Relaxed point defects in BaTa2O6 (P-31m)

Each is one defect in a periodic cell, named by the atoms that it adds and removes. Nearby atoms may have rearranged, and its site needn't be the most stable one. Unless it was free, the lattice is the bulk crystal's, which may come from another functional.

Ac in place of one Ba atom (AcBa7O48Ta16, charge -1), loosely relaxed in r2SCAN:
72
Lattice="-5.3513 -9.2688 0 -10.7027 0 0 0 0 -11.3571" pbc="T T T"
Ba -13.261 -4.575 -11.277
Ba -8.15 -4.408 -11.281
Ba -5.44 -0.07 -11.278
Ac -10.527 -0.3 -11.249
O -9.288 -2.439 -9.806
O -1.189 -1.83 -9.751
O -8.669 -9.262 -9.677
O -13.871 -9.145 -9.75
O -11.646 -7.322 -9.69
O -3.685 -6.38 -9.676
O -11.075 -4.564 -9.714
O -3.886 -2.832 -9.692
O -6.554 -1.949 -9.712
O -6.063 -8.021 -9.565
O -8.906 -6.387 -9.628
O -6.06 -4.741 -9.625
Ta -13.345 -7.568 -8.6
Ta -7.825 -7.65 -8.577
Ta -5.506 -6.31 -8.577
Ta -2.814 -1.492 -8.6
Ta -10.561 -6.15 -8.519
Ta -5.44 -3.19 -8.515
Ta -10.759 -3.026 -8.522
Ta -8.046 -1.454 -8.525
O -12.705 -9.219 -7.522
O -1.705 -2.871 -7.521
O -14.853 -7.399 -7.397
O -9.563 -7.321 -7.377
O -12.233 -6.361 -7.45
O -4.929 -4.641 -7.373
O -10.04 -4.519 -7.447
O -7.111 -2.823 -7.446
O -4.414 -1.854 -7.446
O -9.702 -1.722 -7.447
O -2.208 -0.099 -7.397
O -6.783 -6.779 -7.092
Ba -10.574 -9.186 -5.762
Ba -5.468 -9.054 -5.764
Ba -2.803 -4.697 -5.763
Ba -7.921 -4.801 -5.723
O -11.709 -1.829 -3.967
O -8.597 -0.036 -3.968
O -8.549 -9.241 -3.862
O -11.786 -7.498 -3.92
O -6.445 -7.36 -3.863
O -9.098 -6.483 -3.883
O -3.762 -6.479 -3.861
O -11.32 -4.683 -3.948
O -5.872 -4.625 -3.885
O -9.015 -2.904 -3.945
O -3.652 -2.803 -3.92
O -6.322 -1.799 -3.947
Ta -10.684 -3.135 -2.905
Ta -7.98 -1.575 -2.902
Ta -13.414 -7.767 -2.805
Ta -10.734 -6.226 -2.806
Ta -5.28 -3.08 -2.808
Ta -2.607 -1.527 -2.806
Ta -8.019 -7.701 -2.704
Ta -5.361 -6.17 -2.701
O -7.303 -9.252 -1.663
O -4.379 -7.568 -1.665
O -9.683 -7.487 -1.662
O -12.365 -6.518 -1.686
O -10.186 -4.669 -1.717
O -4.716 -4.621 -1.661
O -12.223 -2.755 -1.688
O -6.903 -2.777 -1.718
O -9.597 -1.896 -1.725
O -4.21 -1.815 -1.685
O -7.538 -0.052 -1.688
O -7.007 -6.387 -1.612

Ac in place of one Ba atom (AcBa7O48Ta16, atomic moments summing to 0.8 μB), loosely relaxed in r2SCAN:
72
Lattice="-5.3513 -9.2688 0 -10.7027 0 0 0 0 -11.3571" pbc="T T T"
Ba -13.267 -4.583 -11.314
Ba -8.139 -4.425 -11.317
Ac -10.54 -0.275 -11.297
Ba -5.434 -0.067 -11.314
O -9.274 -2.463 -9.805
O -13.905 -9.15 -9.729
O -11.661 -7.328 -9.688
O -11.09 -4.573 -9.714
O -3.869 -2.824 -9.688
O -6.538 -1.942 -9.712
O -1.168 -1.799 -9.729
O -8.672 -9.259 -9.645
O -6.143 -7.883 -9.617
O -8.901 -6.391 -9.622
O -3.688 -6.379 -9.645
O -6.057 -4.748 -9.62
Ta -7.888 -7.701 -8.574
Ta -13.315 -7.599 -8.577
Ta -5.43 -6.281 -8.574
Ta -2.803 -1.532 -8.576
Ta -10.572 -6.139 -8.53
Ta -5.442 -3.175 -8.527
Ta -10.744 -3.029 -8.531
Ta -8.049 -1.47 -8.533
O -12.713 -9.226 -7.519
O -10.04 -4.532 -7.453
O -1.696 -2.868 -7.519
O -7.099 -2.831 -7.452
O -14.862 -7.391 -7.395
O -9.571 -7.375 -7.416
O -12.221 -6.375 -7.44
O -4.874 -4.661 -7.412
O -4.409 -1.87 -7.436
O -9.691 -1.741 -7.443
O -2.211 -0.088 -7.395
O -6.806 -6.737 -7.193
Ba -10.59 -9.206 -5.72
Ba -5.451 -9.082 -5.726
Ba -7.93 -4.787 -5.694
Ba -2.774 -4.693 -5.72
O -11.709 -1.837 -3.963
O -8.592 -0.04 -3.964
O -8.544 -9.243 -3.867
O -11.791 -7.495 -3.919
O -6.452 -7.347 -3.889
O -9.108 -6.484 -3.892
O -3.764 -6.484 -3.867
O -11.319 -4.677 -3.939
O -5.869 -4.617 -3.894
O -9.016 -2.905 -3.922
O -3.652 -2.798 -3.919
O -6.329 -1.798 -3.939
Ta -10.686 -3.134 -2.886
Ta -7.982 -1.573 -2.885
Ta -13.416 -7.766 -2.803
Ta -10.737 -6.227 -2.804
Ta -5.279 -3.078 -2.806
Ta -2.606 -1.525 -2.802
Ta -8.019 -7.698 -2.717
Ta -5.365 -6.167 -2.716
O -7.298 -9.244 -1.665
O -4.388 -7.567 -1.667
O -9.678 -7.484 -1.666
O -12.367 -6.523 -1.681
O -10.197 -4.671 -1.703
O -4.721 -4.623 -1.666
O -6.896 -2.768 -1.704
O -12.223 -2.743 -1.671
O -9.604 -1.885 -1.705
O -4.207 -1.816 -1.68
O -7.55 -0.047 -1.672
O -7.007 -6.387 -1.627

Ac in place of one Ba atom (AcBa15O96Ta32, charge +1), relaxed in r2SCAN:
144
Lattice="10.7027 9.2688 0 -10.7027 9.2688 0 0 9.2688 11.3571" pbc="T T T"
Ac -0.001 0.002 0
Ba -2.698 4.676 0
Ba 2.697 4.676 0
Ba -5.299 9.271 0.006
Ba -0.001 9.27 0
Ba -2.698 13.861 0
Ba 2.697 13.861 0
O 1.605 2.78 1.646
O 7.491 9.27 1.642
O 1.607 15.756 1.648
O -0.56 4.632 1.694
O -3.739 6.487 1.723
O 1.612 6.479 1.718
O -6.409 7.441 1.7
O -1.064 7.435 1.727
O 4.281 7.426 1.712
O -8.706 9.268 1.672
O -3.218 9.269 1.739
O 2.124 9.27 1.724
O 9.703 10.998 1.667
O -6.412 11.098 1.699
O -1.066 11.106 1.726
O 4.279 11.115 1.711
O -3.74 12.05 1.723
O 1.609 12.061 1.718
O 6.972 12.071 1.691
O -5.892 13.903 1.704
O -0.562 13.908 1.696
O 4.81 13.905 1.704
O -3.729 15.737 1.69
O -0.997 16.811 1.668
Ta 0.01 3.088 2.79
Ta -0.001 6.176 2.835
Ta -8.034 10.822 2.795
Ta 2.671 10.815 2.85
Ta 8.021 10.805 2.789
Ta -5.356 12.359 2.836
Ta -0.003 12.362 2.836
Ta 5.353 12.358 2.828
Ta -5.348 15.45 2.828
Ta 5.349 15.447 2.836
Ta 0.011 15.451 2.793
Ta -2.68 17.004 2.788
Ta 2.67 16.984 2.795
Ta -2.673 7.723 2.863
Ta 2.673 7.724 2.85
Ta -2.675 10.814 2.863
O 0.575 4.612 3.927
O 6.416 11.079 3.923
O -7 12.085 3.926
O 9.079 12.078 3.872
O 0.572 13.925 3.93
O -1.623 15.731 3.873
O 3.705 15.723 3.927
O -4.285 16.728 3.923
O 1.067 16.691 3.933
O -2.142 18.539 3.931
O 3.249 18.538 3.876
O 1.065 20.383 3.931
O -1.612 6.455 3.97
O -4.301 7.427 3.974
O 1.057 7.42 3.974
O -2.123 9.269 3.993
O 3.222 9.27 3.975
O -4.304 11.108 3.973
O 1.055 11.116 3.974
O -1.615 12.081 3.97
O 3.745 12.069 3.963
O -4.793 13.905 3.955
O 5.91 13.901 3.956
O -6.956 15.738 3.963
Ba -5.352 9.267 5.679
Ba 0.011 9.269 5.706
Ba 5.351 9.269 5.678
Ba -8.033 13.914 5.678
Ba -2.67 13.914 5.678
Ba 2.67 13.894 5.679
Ba 8.032 13.894 5.679
Ba -0.011 18.538 5.651
O -1.068 7.423 7.424
O 2.141 9.27 7.426
O -1.066 11.116 7.425
O 4.286 11.08 7.433
O -3.703 12.086 7.431
O 6.957 12.071 7.395
O -5.91 13.906 7.401
O -0.574 13.882 7.428
O 4.792 13.902 7.402
O -3.747 15.739 7.394
O 1.612 15.726 7.387
O 6.996 15.724 7.43
O -6.418 16.729 7.433
O -1.057 16.691 7.383
O 4.301 16.698 7.384
O -3.223 18.539 7.381
O 2.122 18.538 7.364
O -1.056 20.386 7.383
O 4.303 20.379 7.384
O 1.613 21.351 7.387
O -0.574 23.194 7.427
O -3.249 9.27 7.481
O 1.624 12.078 7.485
O -9.081 15.732 7.483
Ta -5.348 12.36 8.521
Ta 5.349 12.358 8.529
Ta -5.356 15.45 8.528
Ta 0.001 15.445 8.522
Ta 5.353 15.448 8.521
Ta -2.673 16.993 8.507
Ta 2.673 16.993 8.494
Ta -2.672 20.083 8.507
Ta 2.674 20.083 8.493
Ta 0.002 21.631 8.522
Ta -2.669 10.823 8.562
Ta 2.682 10.805 8.569
Ta -0.01 12.357 8.566
Ta -8.023 17.003 8.568
Ta 8.032 16.985 8.562
Ta -0.011 24.72 8.564
O -1.612 15.747 9.638
O 3.738 15.756 9.634
O -4.281 16.694 9.645
O 1.064 16.703 9.631
O -2.125 18.538 9.633
O 3.218 18.538 9.618
O -4.28 20.383 9.645
O 1.066 20.374 9.631
O -1.61 21.328 9.639
O 3.74 21.319 9.634
O 0.999 10.997 9.689
O -1.605 12.049 9.711
O 3.731 12.07 9.668
O -4.811 13.903 9.653
O 0.56 13.901 9.662
O 5.892 13.905 9.653
O -6.975 15.736 9.665
O 6.409 16.71 9.658
O -9.705 16.81 9.689
O -7.49 18.537 9.715
O 8.706 18.538 9.685
O 6.411 20.367 9.658
O 0.561 23.176 9.661
O -1.607 25.025 9.708
Ba 5.3 18.539 11.351

Ac in place of one Ba atom (AcBa7O48Ta16, atomic moments summing to 0.8 μB), relaxed in HSE06:
72
Lattice="-5.3513 -9.2688 0 -10.7027 0 0 0 0 -11.3571" pbc="T T T"
Ba -13.278 -4.591 -11.315
Ba -8.132 -4.437 -11.324
Ac -10.547 -0.261 -11.281
Ba -5.424 -0.061 -11.315
O -9.26 -2.486 -9.786
O -13.92 -9.163 -9.71
O -11.67 -7.336 -9.674
O -11.107 -4.577 -9.695
O -3.857 -2.821 -9.674
O -6.525 -1.929 -9.694
O -1.148 -1.791 -9.71
O -8.663 -9.267 -9.644
O -6.158 -7.857 -9.623
O -14.387 -6.39 -9.644
O -8.915 -6.391 -9.612
O -6.049 -4.736 -9.612
Ta -7.898 -7.702 -8.576
Ta -13.327 -7.609 -8.571
Ta -5.423 -6.273 -8.576
Ta -2.789 -1.526 -8.57
Ta -10.587 -6.147 -8.524
Ta -5.427 -3.166 -8.522
Ta -10.74 -3.037 -8.525
Ta -8.044 -1.479 -8.527
O -12.725 -9.232 -7.516
O -1.685 -2.86 -7.516
O -14.872 -7.394 -7.402
O -9.583 -7.383 -7.422
O -12.233 -6.389 -7.437
O -4.861 -4.655 -7.419
O -10.055 -4.548 -7.448
O -7.078 -2.828 -7.448
O -4.391 -1.864 -7.435
O -9.677 -1.764 -7.435
O -2.203 -0.08 -7.401
O -6.815 -6.722 -7.219
Ba -10.604 -9.213 -5.72
Ba -5.447 -9.088 -5.734
Ba -7.941 -4.768 -5.688
Ba -2.763 -4.686 -5.72
O -11.719 -1.841 -3.957
O -8.584 -0.033 -3.958
O -8.545 -9.25 -3.866
O -11.787 -7.482 -3.919
O -6.451 -7.35 -3.895
O -9.103 -6.485 -3.895
O -3.758 -6.486 -3.867
O -11.309 -4.669 -3.935
O -5.871 -4.622 -3.896
O -9.027 -2.886 -3.914
O -3.666 -2.796 -3.918
O -6.341 -1.802 -3.934
Ta -10.691 -3.127 -2.88
Ta -7.986 -1.566 -2.878
Ta -13.408 -7.762 -2.806
Ta -10.728 -6.218 -2.81
Ta -5.291 -3.082 -2.811
Ta -2.615 -1.531 -2.805
Ta -8.017 -7.704 -2.73
Ta -5.361 -6.172 -2.73
O -7.302 -9.249 -1.678
O -4.381 -7.565 -1.68
O -9.67 -7.48 -1.683
O -12.356 -6.52 -1.693
O -10.192 -4.665 -1.712
O -4.73 -4.628 -1.682
O -6.905 -2.77 -1.712
O -12.233 -2.747 -1.679
O -9.613 -1.871 -1.704
O -4.215 -1.824 -1.692
O -7.542 -0.04 -1.68
O -6.997 -6.404 -1.643

Ac in place of one Ba atom (AcBa7O48Ta16, charge -1), loosely relaxed in HSE06:
72
Lattice="-5.3513 -9.2688 0 -10.7027 0 0 0 0 -11.3571" pbc="T T T"
Ba -13.278 -4.584 -11.274
Ba -8.143 -4.42 -11.283
Ba -5.427 -0.06 -11.274
Ac -10.528 -0.296 -11.227
O -9.281 -2.451 -9.796
O -13.886 -9.158 -9.73
O -11.65 -7.336 -9.672
O -14.388 -6.393 -9.67
O -11.09 -4.57 -9.699
O -3.869 -2.836 -9.673
O -6.542 -1.94 -9.698
O -1.17 -1.821 -9.732
O -3.308 0.001 -9.67
O -6.081 -7.99 -9.589
O -8.916 -6.385 -9.621
O -6.055 -4.731 -9.62
Ta -13.355 -7.578 -8.594
Ta -7.825 -7.643 -8.581
Ta -5.512 -6.305 -8.58
Ta -2.801 -1.488 -8.593
Ta -10.57 -6.157 -8.516
Ta -5.428 -3.185 -8.513
Ta -10.753 -3.035 -8.518
Ta -8.041 -1.464 -8.519
O -12.72 -9.228 -7.522
O -12.244 -6.369 -7.453
O -1.691 -2.864 -7.522
O -14.866 -7.401 -7.406
O -9.568 -7.328 -7.386
O -4.918 -4.639 -7.382
O -10.049 -4.53 -7.446
O -7.096 -2.822 -7.445
O -4.403 -1.846 -7.45
O -9.691 -1.741 -7.444
O -2.2 -0.09 -7.406
O -6.795 -6.756 -7.112
Ba -10.583 -9.191 -5.769
Ba -5.471 -9.047 -5.779
Ba -2.793 -4.694 -5.769
Ba -7.927 -4.788 -5.719
O -11.719 -1.834 -3.959
O -8.589 -0.029 -3.959
O -8.549 -9.25 -3.863
O -11.78 -7.484 -3.921
O -6.442 -7.364 -3.87
O -9.093 -6.485 -3.886
O -3.755 -6.482 -3.862
O -11.309 -4.671 -3.941
O -5.873 -4.63 -3.887
O -9.028 -2.885 -3.932
O -3.667 -2.802 -3.92
O -6.339 -1.803 -3.94
Ta -10.689 -3.126 -2.892
Ta -7.988 -1.566 -2.89
Ta -13.402 -7.762 -2.807
Ta -10.723 -6.217 -2.811
Ta -5.294 -3.085 -2.812
Ta -2.617 -1.534 -2.806
Ta -8.014 -7.71 -2.718
Ta -5.355 -6.177 -2.715
O -7.309 -9.259 -1.675
O -4.369 -7.565 -1.676
O -9.674 -7.483 -1.68
O -12.352 -6.515 -1.696
O -10.181 -4.663 -1.72
O -4.724 -4.627 -1.679
O -12.236 -2.761 -1.69
O -6.911 -2.778 -1.721
O -9.607 -1.881 -1.716
O -4.221 -1.825 -1.695
O -7.528 -0.044 -1.69
O -6.997 -6.404 -1.631
